Relaxed structures from a DFT study of a neutral C atom on Si's site in clean Si(001)-2×1

They can include metastable forms and reference structures, such as a clean host or a free molecule. Learned potentials proposed many of the starting structures, and made any amorphous part.

A slab (CH32Si223), relaxed in r2SCAN+rVV10 with the first 64 atoms held:
256
Lattice="15.3748 0 0 0 15.3748 0 0 0 32.5" pbc="T T F"
H 1.133 1.922 6
H 2.711 1.922 6
H 4.977 1.922 6
H 6.554 1.922 6
H 8.82 1.922 6
H 10.398 1.922 6
H 12.664 1.922 6
H 14.242 1.922 6
H 1.133 5.766 6
H 2.711 5.766 6
H 4.977 5.766 6
H 6.554 5.766 6
H 8.82 5.766 6
H 10.398 5.766 6
H 12.664 5.766 6
H 14.242 5.766 6
H 1.133 9.609 6
H 2.711 9.609 6
H 4.977 9.609 6
H 6.554 9.609 6
H 8.82 9.609 6
H 10.398 9.609 6
H 12.664 9.609 6
H 14.242 9.609 6
H 1.133 13.453 6
H 2.711 13.453 6
H 4.977 13.453 6
H 6.554 13.453 6
H 8.82 13.453 6
H 10.398 13.453 6
H 12.664 13.453 6
H 14.242 13.453 6
Si 0 1.922 6.968
Si 3.844 1.922 6.968
Si 7.687 1.922 6.968
Si 11.531 1.922 6.968
Si 0 5.766 6.968
Si 3.844 5.766 6.968
Si 7.687 5.766 6.968
Si 11.531 5.766 6.968
Si 0 9.609 6.968
Si 3.844 9.609 6.968
Si 7.687 9.609 6.968
Si 11.531 9.609 6.968
Si 0 13.453 6.968
Si 3.844 13.453 6.968
Si 7.687 13.453 6.968
Si 11.531 13.453 6.968
Si 0 0 8.327
Si 3.844 0 8.327
Si 7.687 0 8.327
Si 11.531 0 8.327
Si 0 3.844 8.327
Si 3.844 3.844 8.327
Si 7.687 3.844 8.327
Si 11.531 3.844 8.327
Si 0 7.687 8.327
Si 3.844 7.687 8.327
Si 7.687 7.687 8.327
Si 11.531 7.687 8.327
Si 0 11.531 8.327
Si 3.844 11.531 8.327
Si 7.687 11.531 8.327
Si 11.531 11.531 8.327
Si 1.921 0 9.68
Si 5.765 0 9.689
Si 9.61 0 9.68
Si 13.453 0 9.697
Si 1.922 3.845 9.679
Si 5.766 3.844 9.687
Si 9.61 3.845 9.679
Si 13.453 3.845 9.689
Si 1.921 7.687 9.679
Si 5.765 7.687 9.687
Si 9.609 7.687 9.679
Si 13.453 7.687 9.689
Si 1.922 11.53 9.679
Si 5.766 11.531 9.687
Si 9.61 11.53 9.679
Si 13.453 11.53 9.689
Si 1.92 1.924 11.033
Si 5.766 1.924 11.049
Si 9.611 1.924 11.033
Si 1.921 5.766 11.033
Si 5.766 5.766 11.048
Si 9.609 5.766 11.033
Si 1.922 9.609 11.033
Si 5.766 9.609 11.048
Si 9.609 9.609 11.033
Si 1.92 13.451 11.033
Si 5.766 13.451 11.049
Si 9.611 13.451 11.033
Si 13.453 1.93 11.058
Si 13.453 5.766 11.052
Si 13.453 9.609 11.052
Si 13.453 13.445 11.058
Si 0.013 1.932 12.408
Si 3.833 1.925 12.398
Si 7.699 1.925 12.398
Si 11.518 1.931 12.407
Si 0.01 5.766 12.402
Si 3.834 5.767 12.398
Si 7.697 5.766 12.398
Si 11.52 5.768 12.402
Si 0.011 9.608 12.402
Si 3.834 9.608 12.398
Si 7.697 9.608 12.398
Si 11.52 9.608 12.402
Si 0.013 13.443 12.408
Si 7.698 13.449 12.398
Si 11.518 13.444 12.407
Si 3.833 13.451 12.398
Si 7.708 0 13.749
Si 0.016 0 13.751
Si 3.832 0 13.75
Si 11.523 0 13.753
Si 3.824 3.847 13.757
Si 7.699 3.846 13.759
Si 0.02 3.856 13.775
Si 11.503 3.856 13.772
Si 0.02 7.687 13.76
Si 3.835 7.688 13.758
Si 7.704 7.687 13.756
Si 11.519 7.688 13.761
Si 0.02 11.518 13.775
Si 3.824 11.529 13.757
Si 7.699 11.528 13.759
Si 11.503 11.52 13.772
Si 1.923 0 15.134
Si 5.772 0 15.072
Si 9.617 0 15.135
Si 13.459 0 15.082
Si 5.759 3.845 15.08
Si 13.446 3.848 15.089
Si 1.93 7.687 15.148
Si 5.772 7.687 15.086
Si 9.61 7.687 15.149
Si 13.459 7.687 15.085
Si 5.76 11.53 15.08
Si 13.446 11.527 15.089
Si 1.933 3.865 15.169
Si 9.59 3.864 15.169
Si 1.933 11.51 15.169
Si 9.59 11.511 15.169
Si 5.765 1.919 16.418
Si 13.452 1.921 16.429
Si 5.766 5.763 16.429
Si 13.452 5.769 16.434
Si 5.766 9.612 16.429
Si 13.452 9.605 16.434
Si 5.765 13.456 16.418
Si 13.452 13.453 16.429
Si 1.916 1.921 16.505
Si 9.615 1.921 16.506
Si 1.916 13.454 16.505
Si 9.615 13.454 16.506
Si 1.951 5.796 16.553
Si 9.581 5.795 16.552
Si 1.951 9.578 16.553
Si 9.581 9.579 16.552
Si 3.881 1.917 17.809
Si 7.649 1.92 17.809
Si 11.575 1.918 17.83
Si 15.33 1.92 17.828
Si 11.569 5.769 17.832
Si 15.337 5.767 17.829
Si 11.569 9.605 17.831
Si 15.337 9.608 17.829
Si 3.881 13.457 17.809
Si 7.649 13.455 17.809
Si 11.575 13.456 17.83
Si 15.33 13.455 17.828
Si 3.934 5.813 17.883
Si 7.598 5.811 17.882
Si 3.934 9.561 17.883
Si 7.598 9.565 17.882
Si 3.87 0 19.167
Si 7.604 0 19.162
Si 11.572 0 19.197
Si 15.277 0 19.189
Si 3.93 3.841 19.154
Si 7.653 3.842 19.16
Si 11.62 3.842 19.182
Si 15.338 3.842 19.185
Si 11.531 7.687 19.187
Si 15.328 7.688 19.178
Si 3.929 11.533 19.154
Si 7.653 11.533 19.16
Si 11.62 11.532 19.182
Si 15.338 11.533 19.185
Si 7.356 7.688 19.344
Si 4.142 7.687 19.355
Si 1.884 0 20.407
Si 9.572 0 20.407
Si 1.96 3.844 20.4
Si 9.638 3.843 20.401
Si 1.979 7.688 20.383
Si 9.49 7.687 20.392
Si 1.96 11.53 20.4
Si 9.638 11.531 20.401
Si 5.733 0 20.621
Si 5.794 3.926 20.609
C 5.75 7.687 20.575
Si 5.794 11.45 20.609
Si 13.422 0 20.69
Si 13.484 3.843 20.666
Si 13.427 7.687 20.66
Si 13.484 11.532 20.666
Si 1.923 1.924 21.737
Si 9.596 1.923 21.736
Si 1.919 5.778 21.712
Si 9.623 5.773 21.72
Si 1.92 9.597 21.713
Si 9.623 9.602 21.721
Si 1.923 13.451 21.736
Si 9.595 13.451 21.736
Si 5.771 6.054 21.767
Si 5.771 9.321 21.768
Si 5.762 1.96 22.009
Si 5.762 13.415 22.008
Si 13.45 1.934 22.09
Si 13.462 5.767 22.064
Si 13.462 9.608 22.065
Si 13.451 13.441 22.09
Si 3.807 5.741 23.146
Si 3.807 9.636 23.147
Si 7.744 5.949 23.161
Si 7.744 9.425 23.161
Si 0.133 1.828 23.311
Si 7.768 1.814 23.26
Si 3.753 2.033 23.258
Si 11.388 2.042 23.302
Si 11.416 5.668 23.283
Si 0.133 5.881 23.285
Si 0.132 9.492 23.286
Si 11.416 9.709 23.283
Si 3.752 13.344 23.257
Si 11.388 13.335 23.301
Si 0.133 13.545 23.311
Si 7.768 13.56 23.26
Si 8.573 3.893 23.926
Si 8.572 11.481 23.926
Si 2.888 0.001 24.025
Si 10.509 0.001 24.022
Si 1.061 3.867 23.999
Si 2.86 7.688 23.974
Si 10.509 7.688 23.994
Si 1.061 11.506 23.999
Si 3.32 3.912 24.643
Si 3.32 11.465 24.643
Si 0.667 -0.001 24.749
Si 8.28 0 24.726
Si 10.784 3.876 24.717
Si 8.277 7.687 24.697
Si 10.784 11.501 24.716
Si 0.651 7.686 24.763

A slab (CH32Si223), relaxed in r2SCAN+rVV10 with the first 64 atoms held:
256
Lattice="15.3748 0 0 0 15.3748 0 0 0 32.5" pbc="T T F"
H 1.133 1.922 6
H 2.711 1.922 6
H 4.977 1.922 6
H 6.554 1.922 6
H 8.82 1.922 6
H 10.398 1.922 6
H 12.664 1.922 6
H 14.242 1.922 6
H 1.133 5.766 6
H 2.711 5.766 6
H 4.977 5.766 6
H 6.554 5.766 6
H 8.82 5.766 6
H 10.398 5.766 6
H 12.664 5.766 6
H 14.242 5.766 6
H 1.133 9.609 6
H 2.711 9.609 6
H 4.977 9.609 6
H 6.554 9.609 6
H 8.82 9.609 6
H 10.398 9.609 6
H 12.664 9.609 6
H 14.242 9.609 6
H 1.133 13.453 6
H 2.711 13.453 6
H 4.977 13.453 6
H 6.554 13.453 6
H 8.82 13.453 6
H 10.398 13.453 6
H 12.664 13.453 6
H 14.242 13.453 6
Si 0 1.922 6.968
Si 3.844 1.922 6.968
Si 7.687 1.922 6.968
Si 11.531 1.922 6.968
Si 0 5.766 6.968
Si 3.844 5.766 6.968
Si 7.687 5.766 6.968
Si 11.531 5.766 6.968
Si 0 9.609 6.968
Si 3.844 9.609 6.968
Si 7.687 9.609 6.968
Si 11.531 9.609 6.968
Si 0 13.453 6.968
Si 3.844 13.453 6.968
Si 7.687 13.453 6.968
Si 11.531 13.453 6.968
Si 0 0 8.327
Si 3.844 0 8.327
Si 7.687 0 8.327
Si 11.531 0 8.327
Si 0 3.844 8.327
Si 3.844 3.844 8.327
Si 7.687 3.844 8.327
Si 11.531 3.844 8.327
Si 0 7.687 8.327
Si 3.844 7.687 8.327
Si 7.687 7.687 8.327
Si 11.531 7.687 8.327
Si 0 11.531 8.327
Si 3.844 11.531 8.327
Si 7.687 11.531 8.327
Si 11.531 11.531 8.327
Si 1.922 0 9.691
Si 5.765 0 9.687
Si 9.61 0 9.681
Si 13.454 0 9.687
Si 1.922 3.845 9.682
Si 5.765 3.844 9.687
Si 9.609 3.844 9.679
Si 13.453 3.844 9.687
Si 1.922 7.687 9.682
Si 5.766 7.687 9.686
Si 9.61 7.687 9.679
Si 13.453 7.687 9.686
Si 1.922 11.53 9.682
Si 5.765 11.531 9.687
Si 9.609 11.531 9.679
Si 13.453 11.53 9.687
Si 1.922 1.929 11.046
Si 5.764 1.923 11.047
Si 9.61 1.924 11.035
Si 13.454 1.923 11.047
Si 1.922 5.766 11.039
Si 5.766 5.766 11.047
Si 9.609 5.766 11.033
Si 13.453 5.766 11.047
Si 1.922 9.609 11.039
Si 5.766 9.609 11.047
Si 9.609 9.609 11.033
Si 13.453 9.609 11.047
Si 1.922 13.446 11.046
Si 5.764 13.452 11.047
Si 9.609 13.451 11.035
Si 13.454 13.452 11.047
Si 0.002 1.93 12.409
Si 3.842 1.931 12.409
Si 7.693 1.923 12.397
Si 11.526 1.924 12.397
Si 0.005 5.767 12.402
Si 3.839 5.766 12.402
Si 7.696 5.766 12.397
Si 11.522 5.767 12.397
Si 0.005 9.607 12.401
Si 3.839 9.609 12.402
Si 7.696 9.608 12.397
Si 11.522 9.609 12.397
Si 0.002 13.444 12.409
Si 3.842 13.444 12.409
Si 7.693 13.452 12.397
Si 11.525 13.451 12.397
Si 0.007 0 13.756
Si 3.829 0 13.755
Si 7.696 0 13.752
Si 11.516 0 13.751
Si 7.703 3.845 13.754
Si 11.524 3.846 13.756
Si 0.003 3.856 13.773
Si 3.849 3.855 13.775
Si 0.003 7.687 13.762
Si 3.831 7.688 13.76
Si 7.697 7.687 13.756
Si 11.511 7.688 13.756
Si 0.003 11.518 13.773
Si 3.849 11.52 13.775
Si 7.703 11.529 13.754
Si 11.524 11.53 13.756
Si 1.918 0 15.136
Si 5.762 0 15.085
Si 9.605 0 15.133
Si 13.447 0 15.084
Si 1.926 3.848 15.14
Si 9.613 3.839 15.131
Si 5.792 3.865 15.116
Si 13.44 3.869 15.116
Si 1.917 7.687 15.137
Si 5.766 7.687 15.093
Si 9.604 7.687 15.142
Si 13.439 7.687 15.094
Si 1.926 11.527 15.14
Si 5.791 11.51 15.116
Si 9.613 11.536 15.131
Si 13.44 11.506 15.115
Si 5.772 1.922 16.434
Si 13.453 1.925 16.43
Si 13.453 13.45 16.429
Si 5.772 13.452 16.433
Si 1.923 1.923 16.503
Si 9.611 1.92 16.501
Si 1.92 5.768 16.506
Si 5.798 5.796 16.475
Si 9.607 5.755 16.5
Si 13.418 5.798 16.479
Si 1.92 9.607 16.506
Si 5.797 9.579 16.475
Si 9.607 9.619 16.5
Si 13.417 9.577 16.479
Si 1.923 13.452 16.503
Si 9.611 13.455 16.501
Si 3.884 1.924 17.821
Si 7.655 1.918 17.826
Si 11.571 1.923 17.819
Si 15.338 1.923 17.822
Si 3.884 5.768 17.824
Si 15.332 5.771 17.827
Si 3.883 9.606 17.824
Si 15.332 9.605 17.827
Si 3.884 13.45 17.821
Si 7.655 13.457 17.826
Si 11.571 13.451 17.819
Si 15.338 13.452 17.822
Si 7.699 5.805 17.881
Si 11.513 5.805 17.884
Si 7.699 9.57 17.881
Si 11.513 9.568 17.884
Si 3.931 0 19.171
Si 7.673 0 19.188
Si 11.631 -0.001 19.166
Si 15.351 0 19.177
Si 3.875 3.845 19.179
Si 7.609 3.844 19.172
Si 11.556 3.844 19.176
Si 15.289 3.845 19.178
Si 3.955 7.687 19.172
Si 15.3 7.688 19.18
Si 3.875 11.53 19.179
Si 7.609 11.531 19.172
Si 11.556 11.53 19.176
Si 15.289 11.531 19.178
Si 7.932 7.688 19.332
Si 11.306 7.687 19.34
Si 1.961 0.001 20.413
Si 9.672 -0.001 20.408
Si 1.888 3.848 20.415
Si 9.573 3.944 20.409
Si 1.951 7.688 20.413
C 9.612 7.687 20.382
Si 9.574 11.43 20.408
Si 1.888 11.53 20.416
Si 5.798 0 20.643
Si 13.494 0 20.646
Si 5.737 3.849 20.644
Si 13.419 3.85 20.647
Si 5.878 7.688 20.617
Si 13.385 7.687 20.623
Si 5.737 11.525 20.644
Si 13.419 11.524 20.647
Si 9.624 6.068 21.507
Si 9.624 9.307 21.507
Si 1.924 1.923 21.744
Si 9.627 1.972 21.728
Si 1.92 5.77 21.749
Si 1.919 9.607 21.749
Si 9.627 13.401 21.728
Si 1.924 13.454 21.745
Si 5.757 1.922 22.041
Si 13.459 1.923 22.044
Si 5.751 5.786 22.023
Si 13.451 5.783 22.031
Si 5.751 9.588 22.023
Si 13.451 9.591 22.03
Si 5.757 13.452 22.041
Si 13.459 13.451 22.045
Si 7.839 5.739 23.133
Si 11.367 5.958 23.14
Si 11.367 9.418 23.139
Si 7.839 9.634 23.133
Si 3.733 1.816 23.292
Si 11.433 1.819 23.29
Si 0.113 2.028 23.289
Si 7.799 2.016 23.254
Si 0.1 5.665 23.287
Si 3.735 5.881 23.291
Si 3.735 9.494 23.292
Si 0.101 9.706 23.286
Si 0.112 13.343 23.291
Si 7.799 13.357 23.254
Si 3.733 13.559 23.292
Si 11.433 13.556 23.29
Si 10.546 3.887 23.881
Si 10.546 11.489 23.881
Si 8.697 -0.001 24.025
Si 2.853 3.849 24.02
Si 0.99 7.685 24.029
Si 8.726 7.687 24.01
Si 2.853 11.526 24.02
Si 0.996 15.372 24.025
Si 8.351 3.921 24.548
Si 8.351 11.452 24.549
Si 3.218 0 24.75
Si 10.914 0 24.749
Si 0.63 3.847 24.74
Si 0.63 11.523 24.741
Si 3.213 7.687 24.757
Si 10.962 7.688 24.75

A slab (CH32Si223), relaxed in r2SCAN+rVV10 with the first 64 atoms held:
256
Lattice="15.3748 0 0 0 15.3748 0 0 0 32.5" pbc="T T F"
H 1.133 1.922 6
H 2.711 1.922 6
H 4.977 1.922 6
H 6.554 1.922 6
H 8.82 1.922 6
H 10.398 1.922 6
H 12.664 1.922 6
H 14.242 1.922 6
H 1.133 5.766 6
H 2.711 5.766 6
H 4.977 5.766 6
H 6.554 5.766 6
H 8.82 5.766 6
H 10.398 5.766 6
H 12.664 5.766 6
H 14.242 5.766 6
H 1.133 9.609 6
H 2.711 9.609 6
H 4.977 9.609 6
H 6.554 9.609 6
H 8.82 9.609 6
H 10.398 9.609 6
H 12.664 9.609 6
H 14.242 9.609 6
H 1.133 13.453 6
H 2.711 13.453 6
H 4.977 13.453 6
H 6.554 13.453 6
H 8.82 13.453 6
H 10.398 13.453 6
H 12.664 13.453 6
H 14.242 13.453 6
Si 0 1.922 6.968
Si 3.844 1.922 6.968
Si 7.687 1.922 6.968
Si 11.531 1.922 6.968
Si 0 5.766 6.968
Si 3.844 5.766 6.968
Si 7.687 5.766 6.968
Si 11.531 5.766 6.968
Si 0 9.609 6.968
Si 3.844 9.609 6.968
Si 7.687 9.609 6.968
Si 11.531 9.609 6.968
Si 0 13.453 6.968
Si 3.844 13.453 6.968
Si 7.687 13.453 6.968
Si 11.531 13.453 6.968
Si 0 0 8.327
Si 3.844 0 8.327
Si 7.687 0 8.327
Si 11.531 0 8.327
Si 0 3.844 8.327
Si 3.844 3.844 8.327
Si 7.687 3.844 8.327
Si 11.531 3.844 8.327
Si 0 7.687 8.327
Si 3.844 7.687 8.327
Si 7.687 7.687 8.327
Si 11.531 7.687 8.327
Si 0 11.531 8.327
Si 3.844 11.531 8.327
Si 7.687 11.531 8.327
Si 11.531 11.531 8.327
Si 1.922 0 9.691
Si 5.764 0 9.687
Si 9.609 0 9.681
Si 13.454 0 9.687
Si 1.922 3.845 9.682
Si 5.766 3.844 9.687
Si 9.61 3.844 9.679
Si 13.453 3.844 9.687
Si 1.921 7.687 9.682
Si 5.765 7.687 9.686
Si 9.609 7.687 9.679
Si 13.453 7.687 9.686
Si 1.922 11.53 9.682
Si 5.766 11.53 9.687
Si 9.61 11.531 9.679
Si 13.453 11.53 9.687
Si 1.922 1.929 11.046
Si 5.764 1.923 11.047
Si 9.609 1.924 11.035
Si 13.454 1.923 11.047
Si 1.921 5.766 11.039
Si 5.766 5.766 11.047
Si 9.609 5.766 11.033
Si 13.453 5.766 11.047
Si 1.922 9.609 11.039
Si 5.766 9.609 11.047
Si 9.609 9.609 11.033
Si 13.453 9.609 11.047
Si 1.922 13.446 11.046
Si 5.764 13.452 11.047
Si 9.609 13.451 11.035
Si 13.454 13.452 11.047
Si 0.002 1.93 12.409
Si 3.842 1.931 12.409
Si 7.693 1.924 12.397
Si 11.525 1.923 12.397
Si 0.005 5.766 12.402
Si 3.839 5.768 12.401
Si 7.696 5.766 12.397
Si 11.523 5.767 12.397
Si 0.005 9.608 12.402
Si 3.839 9.607 12.401
Si 7.696 9.608 12.397
Si 11.523 9.608 12.397
Si 0.002 13.444 12.409
Si 3.842 13.444 12.409
Si 7.693 13.451 12.397
Si 11.525 13.452 12.397
Si 0.015 0 13.755
Si 3.837 0 13.755
Si 7.703 0 13.751
Si 11.523 0 13.752
Si 7.694 3.845 13.756
Si 11.516 3.846 13.754
Si 3.841 3.857 13.773
Si 15.369 3.855 13.775
Si 0.013 7.687 13.76
Si 3.841 7.688 13.762
Si 7.707 7.687 13.756
Si 11.521 7.688 13.756
Si 3.841 11.518 13.773
Si 7.694 11.529 13.756
Si 11.516 11.53 13.754
Si 15.369 11.519 13.775
Si 1.926 0 15.136
Si 5.772 0 15.084
Si 9.613 0 15.133
Si 13.457 0 15.085
Si 1.918 3.848 15.139
Si 9.605 3.839 15.131
Si 5.779 3.868 15.115
Si 13.427 3.865 15.115
Si 1.927 7.687 15.137
Si 5.779 7.687 15.094
Si 9.615 7.687 15.142
Si 13.452 7.687 15.093
Si 1.918 11.527 15.14
Si 5.779 11.506 15.115
Si 9.605 11.536 15.131
Si 13.427 11.51 15.116
Si 5.765 1.925 16.429
Si 13.447 1.923 16.433
Si 5.765 13.449 16.429
Si 13.447 13.452 16.434
Si 1.921 1.923 16.503
Si 9.608 1.92 16.501
Si 1.924 5.768 16.506
Si 5.801 5.798 16.479
Si 9.611 5.755 16.5
Si 13.421 5.796 16.475
Si 1.924 9.607 16.506
Si 5.801 9.577 16.479
Si 9.611 9.619 16.5
Si 13.421 9.579 16.475
Si 1.921 13.452 16.502
Si 9.608 13.455 16.501
Si 3.881 1.923 17.822
Si 7.647 1.924 17.819
Si 11.564 1.918 17.826
Si 15.335 1.925 17.821
Si 3.887 5.77 17.827
Si 15.335 5.769 17.824
Si 3.886 9.604 17.827
Si 15.335 9.607 17.824
Si 3.881 13.451 17.822
Si 7.647 13.451 17.819
Si 11.564 13.456 17.826
Si 15.335 13.451 17.821
Si 7.706 5.806 17.884
Si 11.519 5.805 17.881
Si 7.705 9.569 17.884
Si 11.519 9.569 17.881
Si 3.868 0 19.177
Si 7.587 0 19.166
Si 11.546 0 19.187
Si 15.288 0 19.171
Si 3.93 3.844 19.178
Si 7.662 3.844 19.176
Si 11.609 3.844 19.172
Si 15.344 3.845 19.179
Si 3.919 7.687 19.18
Si 15.263 7.688 19.172
Si 3.93 11.53 19.178
Si 7.662 11.531 19.176
Si 11.61 11.53 19.172
Si 15.344 11.53 19.179
Si 7.912 7.688 19.34
Si 11.286 7.687 19.332
Si 1.883 0 20.413
Si 9.546 0 20.407
Si 1.956 3.846 20.416
Si 9.645 3.944 20.409
Si 1.893 7.688 20.413
C 9.607 7.687 20.383
Si 9.645 11.43 20.409
Si 1.956 11.529 20.416
Si 5.724 0 20.646
Si 13.42 0 20.642
Si 13.482 3.849 20.644
Si 5.8 3.851 20.647
Si 5.833 7.687 20.624
Si 13.341 7.687 20.617
Si 5.8 11.525 20.647
Si 13.482 11.526 20.644
Si 9.594 6.068 21.507
Si 9.594 9.306 21.507
Si 1.92 1.922 21.745
Si 9.593 1.972 21.728
Si 1.924 5.769 21.748
Si 1.924 9.607 21.749
Si 9.592 13.402 21.728
Si 1.92 13.453 21.745
Si 5.76 1.923 22.045
Si 13.462 1.922 22.041
Si 5.767 5.784 22.031
Si 13.468 5.786 22.022
Si 5.767 9.591 22.031
Si 13.468 9.588 22.022
Si 5.759 13.452 22.044
Si 13.462 13.453 22.041
Si 11.38 5.741 23.132
Si 7.851 5.957 23.14
Si 7.851 9.416 23.141
Si 11.38 9.636 23.133
Si 0.111 1.815 23.292
Si 7.786 1.818 23.29
Si 3.731 2.03 23.29
Si 11.419 2.016 23.255
Si 3.743 5.668 23.286
Si 0.109 5.88 23.292
Si 0.109 9.493 23.292
Si 3.743 9.709 23.286
Si 3.731 13.346 23.29
Si 11.419 13.36 23.255
Si 0.111 13.558 23.291
Si 7.786 13.555 23.29
Si 8.674 3.886 23.881
Si 8.673 11.487 23.881
Si 2.85 0.001 24.028
Si 10.523 0.001 24.033
Si 0.988 3.848 24.022
Si 2.851 7.688 24.027
Si 10.492 7.688 24.01
Si 0.989 11.525 24.021
Si 10.868 3.922 24.547
Si 10.868 11.454 24.547
Si 0.627 -0.001 24.749
Si 8.303 0 24.749
Si 3.212 3.851 24.739
Si 3.213 11.526 24.74
Si 0.629 7.687 24.759
Si 8.256 7.687 24.752
